Relaxed structures from a DFT study of an O vacancy near the interface of orthorhombic Hf0.5Zr0.5O2(100) on amorphous SiO2

They can include metastable forms and reference structures, such as a clean host or a free molecule. Learned potentials proposed many of the starting structures, and made any amorphous part.

A periodic cell (Hf25O173Si37Zr25, charge +1, net moment 1 μB), relaxed in r2SCAN:
260
Lattice="11.3069 0 0 0.0483 11.343 0 0 0 25.8547" pbc="T T T"
O 9.707 7.985 0.01
O 11.218 10.262 0.043
O 6.751 1.07 0.132
O 2.903 6.019 0.118
O 4.965 7.656 0.228
O 9.328 1.867 0.259
O 0.381 6.79 0.292
O 7.29 8.849 0.28
O 4.913 4.131 0.381
O 2.481 10.935 0.402
Zr 9.134 4.114 0.934
Zr 2.433 1.847 0.981
Hf 1.123 4.997 0.969
Hf 3.586 9.31 1.077
Zr 11.314 8.597 1.201
Hf 5.931 2.781 1.336
Zr 4.655 5.843 1.29
Zr 6.851 10.711 1.272
Hf 10.477 0.611 1.437
Hf 8.248 7.394 1.406
O 8.814 10.742 1.743
O 4.273 1.607 1.785
O 10.94 3.691 1.823
O 6.605 6.205 1.856
O 1.888 8.448 1.879
O 7.694 3.325 2.411
O 5.335 10.086 2.4
O 0.947 1.089 2.467
O 2.039 3.404 2.46
O 3.18 5.582 2.628
O 8.909 5.607 2.584
O 9.925 7.928 2.565
O 6.504 1.026 2.736
O 4.181 7.908 2.666
O 11.052 10.236 2.692
O 0.702 6.141 2.926
O 5.291 4.049 2.987
O 7.503 8.668 2.982
O 3.029 10.729 3.039
O 9.795 1.629 3.102
Zr 4.617 0.518 3.626
Zr 0.268 2.858 3.624
Zr 7.069 5.121 3.645
Zr 2.437 7.335 3.624
Zr 9.281 9.701 3.727
Hf 7.961 1.821 4.018
Hf 3.441 4.085 4.013
Hf 10.312 6.306 4.02
Hf 5.668 8.594 3.965
Hf 1.271 10.889 3.988
O 3.509 1.997 4.459
O 10.341 4.246 4.518
O 5.832 6.534 4.473
O 1.257 8.798 4.501
O 8.104 11.109 4.527
O 0.517 1.288 5.037
O 5.079 10.342 5.032
O 7.306 3.562 5.057
O 2.77 5.817 5.117
O 9.583 8.096 5.065
O 1.69 3.563 5.24
O 8.477 5.837 5.226
O 6.19 1.304 5.335
O 3.954 8.089 5.273
O 10.726 10.388 5.281
O 4.698 4.259 5.719
O 0.201 6.526 5.721
O 6.973 8.818 5.684
O 2.486 11.089 5.726
O 9.178 2.022 5.762
Zr 2.318 1.811 6.293
Zr 9.116 4.09 6.305
Zr 4.585 6.351 6.287
Zr 0.087 8.636 6.277
Zr 6.863 10.897 6.293
Hf 10.377 0.64 6.616
Hf 8.133 7.433 6.597
Hf 3.663 9.687 6.618
Hf 5.868 2.887 6.666
Hf 1.377 5.14 6.663
O 6.435 6.245 7.122
O 1.938 8.568 7.143
O 4.152 1.744 7.189
O 10.963 3.982 7.17
O 8.69 10.842 7.182
O 0.834 1.139 7.606
O 7.63 3.445 7.731
O 3.155 5.668 7.708
O 9.898 7.966 7.653
O 5.412 10.245 7.662
O 11.048 10.223 7.839
O 8.786 5.7 7.851
O 4.286 7.995 7.889
O 6.544 1.168 7.995
O 2.012 3.4 7.951
O 7.518 8.576 8.348
O 9.774 1.759 8.439
O 5.243 3.961 8.438
O 0.762 6.275 8.355
O 3.075 10.828 8.393
Zr 6.939 5.237 8.924
Zr 2.516 7.443 8.893
Zr 9.225 9.754 8.895
Zr 4.757 0.656 8.969
Zr 0.188 2.899 8.959
Hf 10.214 6.438 9.182
Hf 1.227 10.832 9.15
Hf 5.705 8.722 9.305
Hf 7.94 1.947 9.363
Hf 3.431 4.059 9.37
O 5.69 6.625 9.712
O 1.213 8.774 9.668
O 10.3 4.373 9.817
O 3.546 1.983 10.016
O 8.299 11.294 10.004
O 0.658 1.221 10.115
O 9.604 8.171 10.248
O 2.74 5.849 10.287
O 5.19 10.489 10.254
O 7.303 3.722 10.431
O 8.405 6.002 10.411
O 10.718 10.399 10.38
O 1.602 3.569 10.634
O 3.894 8.241 10.611
O 6.203 1.477 10.665
O 11.313 6.568 11.029
O 7.016 8.964 10.977
O 4.666 4.314 11.088
O 9.169 2.227 11.164
O 2.251 10.821 11.158
Zr 0.137 8.682 11.445
Zr 2.19 1.55 11.519
Zr 9.048 4.306 11.496
Zr 4.46 6.433 11.491
Hf 9.98 0.429 11.676
Zr 6.742 10.976 11.704
Hf 8.227 7.579 11.842
Hf 1.247 5.297 11.861
Hf 5.916 3.057 12.131
O 6.392 6.414 12.196
O 1.804 8.231 12.357
Hf 3.314 9.517 12.395
O 10.882 4.023 12.489
O 0.266 1.496 12.614
O 8.475 11.114 12.631
O 3.006 5.837 12.883
O 9.869 8.227 12.89
O 3.441 0.939 13.004
O 8.794 5.833 13.007
O 11.005 10.364 12.978
O 5.16 10.368 13.116
O 6.066 1.264 13.176
O 1.919 3.284 13.247
O 7.461 3.826 13.266
O 4.614 7.755 13.263
Si 0.302 2.904 13.371
O 4.54 3.402 13.61
Si 6.117 7.269 13.62
O 7.311 8.309 13.588
Si 4.779 0.482 13.806
O 0.787 5.837 13.807
Si 10.33 9.313 14.007
Si 7.83 5.18 14.159
O 2.645 9.842 14.301
Si 3.161 3.498 14.393
Si 2.257 6.111 14.371
O 6.513 6.043 14.658
O 11.089 2.759 14.846
O 0.225 8.678 14.861
O 2.882 4.864 15.207
O 9.231 9.678 15.162
O 2.457 7.414 15.3
Si 1.782 8.889 15.252
O 4.695 0.583 15.439
O 2.821 2.32 15.467
O 8.741 5.035 15.497
O 0.313 0.306 15.985
Si 11.099 1.841 16.15
Si 4.023 1.744 16.376
O 9.542 1.653 16.518
O 5.05 2.998 16.566
O 9.492 7.417 16.611
Si 9.013 8.955 16.574
Si 9.407 5.777 16.774
O 1.532 9.481 16.808
O 10.82 5.065 17.128
O 7.519 9.146 17.193
Si 0.467 10.602 17.209
O 0.583 2.671 17.283
O 7.482 2.876 17.444
O 10.048 9.972 17.652
Si 6.001 3.355 17.812
O 3.527 1.342 17.88
Si 8.791 2.093 17.867
Si 11.124 3.817 18.14
O 8.58 5.462 18.106
O 6.024 4.92 18.195
O 0.693 0.128 18.531
O 8.403 0.697 18.612
O 9.792 3.045 18.715
Si 6.966 8.8 18.72
Si 7.247 5.673 18.956
O 7.029 7.244 18.951
O 5.531 2.482 19.083
Si 9.155 10.687 19.081
O 5.487 9.17 19.252
Si 4.133 1.721 19.361
O 0.721 4.281 19.364
O 8.105 9.594 19.582
O 1.365 6.847 19.677
O 0.864 9.381 19.856
Si 0.495 10.919 20.05
O 4.448 0.346 20.119
O 10.197 10.983 20.246
O 3.284 2.616 20.431
O 7.467 5.141 20.45
Si 1.232 5.393 20.391
Si 1.646 8.175 20.558
O 3.2 8.6 20.553
Si 4.792 8.775 20.696
O 2.705 5.069 20.933
O 1.176 0.395 21.183
O 5.153 4.258 21.207
O 5.398 7.433 21.36
Si 3.624 3.865 21.454
Si 4.743 0.132 21.704
Si 6.629 4.612 21.729
O 0.234 5.513 21.661
O 5.16 9.916 21.781
O 0.957 7.994 22.014
O 5.934 1.073 22.243
Si 7.442 1.688 22.307
O 7.377 3.303 22.279
O 3.413 0.442 22.526
Si 1.828 0.649 22.646
Si 0.447 6.652 22.809
O 6.511 5.716 22.903
Si 5.543 7.014 22.93
O 3.435 3.683 23.058
O 1.473 2.133 23.171
O 4.116 6.744 23.614
O 8.132 1.35 23.75
O 10.403 6.766 23.672
O 1.302 10.908 23.703
O 1.652 6.3 23.8
O 6.262 8.197 23.784
Si 2.565 2.873 24.171
Si 2.859 6.989 24.649
O 3.362 1.757 25.003
Si 7.955 1.893 25.248
O 2.694 8.512 25.16
Si 10.213 6.445 25.271
Si 5.917 8.681 25.271
Si 1.175 11.094 25.292
O 1.897 3.601 25.505
O 10.715 4.806 25.526
O 7.473 3.4 25.602
O 5.239 10.109 25.626
O 0.62 1.224 25.787
O 8.661 5.898 25.817

A periodic cell (Hf25O173Si37Zr25, charge +2), relaxed in HSE06:
260
Lattice="11.3069 0 0 0.0483 11.343 0 0 0 25.8547" pbc="T T T"
O 3.005 5.993 0.003
O 9.73 7.887 0.028
O 11.187 10.213 0.065
O 9.217 2.09 0.165
O 5.029 7.661 0.233
O 6.841 1.056 0.258
O 5.152 4.196 0.336
O 0.471 6.811 0.258
O 7.35 8.859 0.296
O 2.436 10.92 0.373
Zr 2.35 1.802 1.009
Zr 9.307 4.107 1.04
Hf 1.277 5.089 1.03
Hf 3.587 9.285 1.02
Zr 11.306 8.554 1.228
Zr 4.682 5.852 1.267
Hf 10.427 0.607 1.445
Hf 5.803 2.712 1.376
Hf 8.251 7.349 1.392
Zr 6.834 10.641 1.356
O 8.79 10.817 1.771
O 4.176 1.631 1.856
O 11.035 3.833 1.902
O 6.597 6.249 1.894
O 1.893 8.483 1.854
O 7.607 3.348 2.206
O 5.259 10.071 2.417
O 0.861 1.083 2.468
O 2.033 3.319 2.539
O 3.06 5.54 2.472
O 8.901 5.584 2.616
O 4.165 7.849 2.643
O 9.876 7.934 2.568
O 10.998 10.246 2.692
O 6.418 1.011 2.784
O 0.681 6.26 2.913
O 7.473 8.761 2.923
O 9.747 1.767 3.002
O 5.233 4.091 2.951
O 2.977 10.786 3.043
Zr 7.043 5.117 3.626
Zr 2.418 7.346 3.611
Zr 4.546 0.492 3.678
Zr 0.267 2.849 3.678
Zr 9.256 9.684 3.744
Hf 7.931 1.792 4
Hf 3.413 4.075 3.997
Hf 10.298 6.316 4.046
Hf 5.647 8.579 3.96
Hf 1.233 10.875 4.003
O 3.543 2.021 4.52
O 10.381 4.273 4.538
O 5.847 6.533 4.465
O 1.259 8.803 4.491
O 8.13 11.128 4.531
O 0.501 1.276 5.034
O 7.311 3.539 4.963
O 2.773 5.807 5.039
O 5.072 10.328 5.037
O 9.573 8.088 5.06
O 8.464 5.817 5.223
O 1.682 3.547 5.257
O 3.95 8.077 5.261
O 10.716 10.371 5.285
O 6.207 1.284 5.372
O 6.992 8.831 5.638
O 9.192 2.033 5.71
O 4.707 4.277 5.693
O 0.214 6.551 5.71
O 2.497 11.108 5.708
Zr 2.308 1.802 6.315
Zr 9.101 4.075 6.295
Zr 4.57 6.336 6.276
Zr 0.071 8.632 6.291
Zr 6.851 10.88 6.305
Hf 10.349 0.638 6.626
Hf 8.107 7.423 6.599
Hf 3.645 9.679 6.625
Hf 5.829 2.876 6.666
Hf 1.35 5.136 6.66
O 6.407 6.264 7.115
O 1.914 8.587 7.137
O 4.123 1.769 7.217
O 10.934 4.003 7.173
O 8.668 10.858 7.187
O 0.812 1.14 7.596
O 9.882 7.961 7.636
O 7.599 3.444 7.677
O 3.124 5.684 7.654
O 5.396 10.244 7.65
O 8.755 5.694 7.838
O 11.021 10.222 7.835
O 4.256 7.995 7.881
O 6.505 1.169 8.009
O 1.978 3.406 7.956
O 0.749 6.284 8.336
O 7.505 8.591 8.314
O 9.757 1.783 8.406
O 5.225 3.979 8.42
O 3.062 10.842 8.373
Zr 6.918 5.227 8.913
Zr 2.496 7.43 8.884
Zr 9.21 9.743 8.891
Zr 4.736 0.643 8.979
Zr 0.172 2.892 8.959
Hf 10.197 6.419 9.173
Hf 1.215 10.821 9.152
Hf 5.691 8.71 9.299
Hf 7.921 1.933 9.356
Hf 3.42 4.027 9.383
O 5.692 6.62 9.697
O 1.212 8.769 9.657
O 10.302 4.367 9.813
O 3.54 1.972 10.028
O 8.311 11.294 9.988
O 0.642 1.219 10.099
O 9.591 8.159 10.223
O 5.186 10.482 10.236
O 2.737 5.833 10.256
O 7.299 3.713 10.394
O 8.397 5.984 10.392
O 10.707 10.381 10.361
O 1.601 3.552 10.639
O 3.884 8.218 10.587
O 6.202 1.462 10.671
O 7.018 8.974 10.945
O 11.305 6.565 11.005
O 9.159 2.228 11.136
O 4.666 4.314 11.074
O 2.246 10.828 11.138
Zr 0.111 8.667 11.424
Zr 2.162 1.536 11.526
Zr 9.031 4.293 11.477
Zr 4.444 6.419 11.47
Hf 9.958 0.422 11.654
Zr 6.719 10.968 11.703
Hf 8.208 7.571 11.823
Hf 1.226 5.287 11.856
Hf 5.893 3.041 12.139
O 6.371 6.423 12.166
O 1.772 8.228 12.324
Hf 3.287 9.495 12.385
O 10.864 4.016 12.477
O 0.248 1.498 12.59
O 8.446 11.13 12.605
O 2.987 5.838 12.858
O 9.849 8.23 12.867
O 10.985 10.355 12.936
O 3.409 0.937 13.001
O 8.771 5.825 12.969
O 5.13 10.366 13.081
O 6.029 1.251 13.176
O 7.445 3.83 13.239
O 4.593 7.748 13.228
O 1.889 3.264 13.278
Si 0.27 2.895 13.37
O 4.511 3.394 13.588
Si 6.096 7.27 13.59
O 7.286 8.311 13.554
Si 4.742 0.464 13.8
O 0.782 5.824 13.791
Si 10.317 9.319 13.981
Si 7.811 5.188 14.13
O 2.627 9.826 14.279
Si 3.15 3.487 14.404
Si 2.248 6.109 14.355
O 6.489 6.044 14.619
O 11.003 2.729 14.821
O 0.208 8.687 14.836
O 9.227 9.724 15.125
O 2.884 4.87 15.189
Si 1.759 8.892 15.244
O 2.429 7.414 15.283
O 4.649 0.521 15.431
O 2.855 2.331 15.505
O 8.723 5.07 15.463
O 0.321 0.347 15.988
Si 11.083 1.87 16.163
Si 4.048 1.702 16.391
O 5.157 2.88 16.53
Si 8.994 9.015 16.539
O 9.557 1.648 16.612
O 9.448 7.473 16.555
Si 9.387 5.835 16.728
O 1.506 9.509 16.785
O 10.798 5.133 17.094
O 0.589 2.754 17.235
O 7.51 9.268 17.154
Si 0.45 10.632 17.2
O 7.53 2.842 17.589
O 10.061 9.982 17.626
Si 6.029 3.332 17.796
O 3.566 1.339 17.914
Si 8.865 2.1 17.988
O 6.007 4.921 18.038
Si 11.154 3.904 18.109
O 8.556 5.551 18.058
O 0.62 0.169 18.53
O 6.825 7.29 18.704
Si 6.945 8.86 18.663
O 8.551 0.706 18.775
O 9.864 3.119 18.752
Si 7.166 5.745 18.806
O 5.492 2.587 19.109
Si 9.226 10.619 19.112
O 0.797 4.417 19.277
O 5.548 9.322 19.326
Si 4.141 1.77 19.398
O 8.165 9.505 19.536
O 1.541 6.941 19.702
O 1.186 9.502 19.841
Si 0.552 10.938 20.058
O 4.523 0.448 20.215
O 7.378 5.267 20.316
O 10.274 10.751 20.298
Si 1.298 5.478 20.358
O 3.269 2.643 20.469
Si 1.798 8.249 20.615
O 3.354 8.62 20.775
Si 4.934 8.905 20.795
O 2.718 5.086 20.983
O 1.115 0.508 21.197
O 5.153 4.269 21.281
O 5.62 7.567 21.382
Si 3.621 3.879 21.499
Si 6.674 4.644 21.611
O 0.251 5.612 21.588
Si 4.749 0.248 21.809
O 7.486 3.272 21.949
O 5.294 10.064 21.875
O 0.951 8.083 21.993
O 5.804 1.305 22.436
O 3.351 0.418 22.556
Si 1.774 0.675 22.665
O 6.633 5.705 22.836
Si 0.481 6.713 22.764
Si 5.693 7.024 22.909
Si 7.064 2.131 22.989
O 3.429 3.673 23.105
O 1.464 2.14 23.265
O 8.167 1.046 23.623
O 4.242 6.756 23.552
O 1.735 6.363 23.699
O 10.464 6.738 23.681
O 1.224 10.918 23.699
O 6.389 8.17 23.826
Si 2.582 2.868 24.232
O 7.021 2.92 24.471
Si 2.961 6.989 24.552
Si 7.939 1.708 25.107
O 3.381 1.764 25.08
O 2.805 8.497 25.11
Si 10.281 6.387 25.27
Si 5.986 8.681 25.279
Si 1.11 11.068 25.287
O 1.93 3.575 25.603
O 10.804 4.801 25.567
O 5.306 10.108 25.648
O 0.535 1.194 25.798
O 8.704 5.785 25.85

A periodic cell (Hf25O173Si37Zr25, charge +1, net moment 1 μB), relaxed in HSE06:
260
Lattice="11.3069 0 0 0.0483 11.343 0 0 0 25.8547" pbc="T T T"
O 9.728 7.951 0.018
O 11.268 10.208 0.047
O 6.808 1.011 0.116
O 9.382 1.841 0.245
O 2.921 5.974 0.153
O 4.998 7.618 0.235
O 7.312 8.822 0.237
O 0.398 6.769 0.302
O 4.978 4.137 0.37
O 2.518 10.907 0.393
Zr 2.432 1.816 0.983
Zr 9.15 4.105 0.954
Hf 1.134 4.978 1.002
Hf 3.605 9.267 1.067
Zr 11.324 8.558 1.221
Hf 5.942 2.761 1.335
Zr 4.676 5.813 1.313
Zr 6.868 10.654 1.288
Hf 10.5 0.568 1.444
Hf 8.251 7.376 1.404
O 8.826 10.728 1.742
O 4.273 1.619 1.781
O 10.934 3.706 1.856
O 6.613 6.202 1.879
O 1.896 8.447 1.882
O 7.698 3.31 2.397
O 5.327 10.074 2.392
O 0.951 1.074 2.463
O 2.03 3.379 2.463
O 3.184 5.564 2.634
O 8.905 5.592 2.589
O 9.913 7.917 2.568
O 6.504 1.002 2.719
O 4.18 7.888 2.665
O 11.054 10.21 2.696
O 0.709 6.16 2.927
O 7.497 8.708 2.937
O 5.299 4.056 2.965
O 3.037 10.748 3.045
O 9.807 1.618 3.086
Zr 4.616 0.505 3.618
Zr 0.263 2.835 3.632
Zr 2.441 7.319 3.626
Zr 7.07 5.11 3.652
Zr 9.285 9.686 3.73
Hf 7.967 1.8 4.014
Hf 3.442 4.068 4.019
Hf 10.313 6.292 4.029
Hf 5.67 8.584 3.966
Hf 1.279 10.869 3.995
O 3.536 1.988 4.466
O 10.367 4.241 4.528
O 5.857 6.532 4.474
O 1.279 8.788 4.507
O 8.125 11.1 4.526
O 0.525 1.273 5.028
O 7.317 3.549 5.039
O 5.085 10.338 5.021
O 2.772 5.809 5.111
O 9.585 8.087 5.057
O 1.7 3.543 5.239
O 8.488 5.818 5.225
O 6.212 1.288 5.331
O 3.969 8.074 5.269
O 10.735 10.369 5.277
O 9.195 2.026 5.741
O 4.714 4.268 5.699
O 0.208 6.535 5.712
O 6.992 8.825 5.657
O 2.493 11.092 5.721
Zr 2.316 1.795 6.292
Zr 9.115 4.076 6.303
Zr 4.581 6.34 6.288
Zr 0.086 8.626 6.278
Zr 6.864 10.884 6.288
Hf 10.373 0.63 6.615
Hf 8.13 7.426 6.597
Hf 3.66 9.678 6.618
Hf 5.863 2.876 6.662
Hf 1.37 5.134 6.663
O 6.428 6.257 7.116
O 1.927 8.579 7.143
O 4.138 1.762 7.19
O 10.948 3.997 7.175
O 8.682 10.852 7.181
O 0.829 1.143 7.595
O 9.897 7.966 7.643
O 5.409 10.246 7.646
O 7.624 3.446 7.711
O 3.147 5.672 7.688
O 8.774 5.699 7.847
O 11.038 10.225 7.834
O 4.269 7.994 7.88
O 6.52 1.173 7.984
O 1.986 3.406 7.95
O 0.758 6.288 8.338
O 7.522 8.588 8.321
O 9.773 1.779 8.414
O 5.242 3.978 8.414
O 3.074 10.839 8.373
Zr 6.933 5.236 8.914
Zr 2.499 7.442 8.888
Zr 9.225 9.751 8.887
Zr 4.741 0.654 8.964
Zr 0.176 2.894 8.954
Hf 10.211 6.433 9.184
Hf 1.227 10.83 9.155
Hf 5.706 8.72 9.292
Hf 7.931 1.942 9.351
Hf 3.425 4.05 9.358
O 5.701 6.629 9.694
O 1.22 8.781 9.672
O 10.323 4.376 9.834
O 3.54 1.985 10.006
O 8.314 11.3 9.98
O 0.642 1.227 10.103
O 9.6 8.174 10.237
O 5.183 10.489 10.234
O 2.727 5.842 10.26
O 7.299 3.726 10.408
O 8.41 5.994 10.401
O 10.718 10.393 10.367
O 6.2 1.475 10.639
O 1.606 3.556 10.648
O 3.889 8.224 10.571
O 7.023 8.984 10.946
O 11.312 6.577 11.019
O 9.163 2.24 11.133
O 4.662 4.335 11.05
O 2.273 10.864 11.134
Zr 2.163 1.57 11.521
Zr 9.036 4.302 11.487
Zr 4.444 6.43 11.456
Zr 0.114 8.686 11.452
Hf 9.967 0.434 11.657
Zr 6.726 10.988 11.688
Hf 8.224 7.585 11.836
Hf 1.212 5.279 11.867
Hf 5.895 3.074 12.108
O 6.373 6.418 12.164
O 1.788 8.276 12.331
Hf 3.323 9.52 12.353
O 10.836 4.015 12.538
O 0.255 1.508 12.602
O 8.44 11.16 12.598
O 2.976 5.86 12.839
O 9.871 8.225 12.898
O 10.948 10.368 12.946
O 3.433 1.029 12.995
O 8.771 5.837 12.986
O 6.055 1.303 13.142
O 5.138 10.43 13.09
O 7.439 3.844 13.23
O 4.602 7.768 13.206
O 1.84 3.312 13.317
Si 0.233 2.88 13.43
O 7.279 8.325 13.535
O 4.501 3.459 13.565
Si 6.099 7.277 13.578
Si 4.764 0.543 13.786
O 0.774 5.886 13.785
Si 10.302 9.335 14.023
Si 7.805 5.19 14.134
O 2.679 9.897 14.228
Si 2.245 6.176 14.332
Si 3.14 3.564 14.383
O 6.491 6.061 14.622
O 10.901 2.639 14.857
O 0.253 8.798 14.87
O 9.167 9.676 15.136
O 2.883 4.944 15.177
O 2.467 7.486 15.233
Si 1.827 8.98 15.227
O 4.739 0.702 15.417
O 2.854 2.414 15.491
O 8.696 5.01 15.475
O 0.288 0.325 16.035
Si 10.991 1.798 16.229
Si 4.089 1.868 16.36
O 9.441 7.417 16.431
O 5.082 3.16 16.545
Si 9.162 9.002 16.616
Si 9.387 5.828 16.697
O 9.479 1.585 16.791
O 1.716 9.6 16.758
O 10.805 5.129 17.06
Si 0.467 10.529 17.197
O 0.516 2.717 17.264
O 10.37 9.72 17.441
O 7.49 3.117 17.456
O 7.753 9.235 17.459
Si 6 3.617 17.786
O 3.621 1.445 17.864
Si 8.734 2.309 18.016
Si 11.138 3.921 18.095
O 8.587 5.622 18.069
O 6.046 5.2 18.168
O 0.622 0.048 18.573
O 9.798 3.257 18.767
Si 7.052 8.949 18.905
Si 7.313 5.857 18.98
O 8.145 1.181 19.052
O 5.498 2.773 19.067
O 5.452 9.065 19.205
Si 4.19 1.867 19.332
O 0.791 4.375 19.28
O 7.333 7.429 19.314
O 1.311 6.92 19.692
O 7.756 10.035 19.948
Si 8.498 0.056 20.103
O 4.642 0.511 20.072
O 0.54 9.382 20.083
Si 0.322 10.958 20.084
O 3.266 2.653 20.421
O 7.461 5.086 20.384
Si 1.248 5.45 20.363
O 3.075 8.73 20.445
O 10.067 11.272 20.475
Si 1.537 8.241 20.593
Si 4.678 8.754 20.623
O 2.729 5.126 20.899
O 1.125 0.396 21.179
O 5.132 4.226 21.291
O 5.209 7.415 21.36
Si 3.578 3.891 21.461
Si 4.71 0.133 21.637
Si 6.63 4.603 21.666
O 0.267 5.495 21.653
O 5.067 9.915 21.685
O 7.398 3.225 22.122
O 1.036 7.944 22.1
O 5.962 0.946 22.304
O 3.39 0.506 22.427
Si 7.361 1.671 22.404
Si 1.794 0.644 22.621
O 6.554 5.734 22.813
Si 0.485 6.596 22.837
Si 5.508 6.984 22.905
O 3.337 3.682 23.048
O 1.418 2.104 23.192
O 8.19 1.35 23.729
O 4.147 6.627 23.664
O 10.432 6.712 23.686
O 6.214 8.185 23.745
O 1.353 10.88 23.698
O 1.673 6.217 23.837
Si 2.514 2.85 24.179
Si 2.881 6.92 24.673
O 3.343 1.745 24.99
O 2.738 8.45 25.155
Si 8.005 1.856 25.275
Si 10.234 6.416 25.287
Si 5.924 8.646 25.257
Si 1.212 11.052 25.289
O 1.88 3.561 25.535
O 7.511 3.357 25.585
O 10.724 4.784 25.556
O 5.258 10.072 25.631
O 0.641 1.172 25.79
O 8.677 5.871 25.831
